Relaxed crystal structures

Sr8Ga7 (P213), relaxed in r2SCAN:
{"group": "P2_13", "cell": {"a": 12.441}, "sites": [["Sr", "4a", 0.0639, 0.0639, 0.0639], ["Sr", "4a", 0.4374, 0.4374, 0.4374], ["Sr", "12b", 0.0449, 0.7714, 0.6884], ["Sr", "12b", 0.0484, 0.7547, 0.1929], ["Ga", "4a", 0.8165, 0.8165, 0.8165], ["Ga", "12b", -0.0001, 0.3299, 0.0622], ["Ga", "12b", 0.0056, 0.3244, 0.5568]]}

GdNiGa3Ge (I4/mmm), relaxed in r2SCAN:
{"group": "I4/mmm", "cell": {"a": 4.091, "c": 24.711}, "sites": [["Gd", "4e", 0, 0, 0.1561], ["Ni", "2a", 0, 0, 0], ["Ni", "2b", 0, 0, 0.5], ["Ga", "8g", 0, 0.5, 0.0584], ["Ga", "4e", 0, 0, 0.3682], ["Ge", "4d", 0, 0.5, 0.25]]}

FeCo6Ga5 (P-3m1), relaxed in r2SCAN:
{"group": "P-3m1", "cell": {"a": 4.026, "c": 9.896}, "sites": [["Fe", "1a", 0, 0, 0], ["Co", "2d", "1/3", "2/3", 0.0833], ["Co", "2c", 0, 0, 0.2523], ["Co", "2d", "1/3", "2/3", 0.582], ["Ga", "2d", "1/3", "2/3", 0.8377], ["Ga", "2d", "1/3", "2/3", 0.333], ["Ga", "1b", 0, 0, 0.5]]}
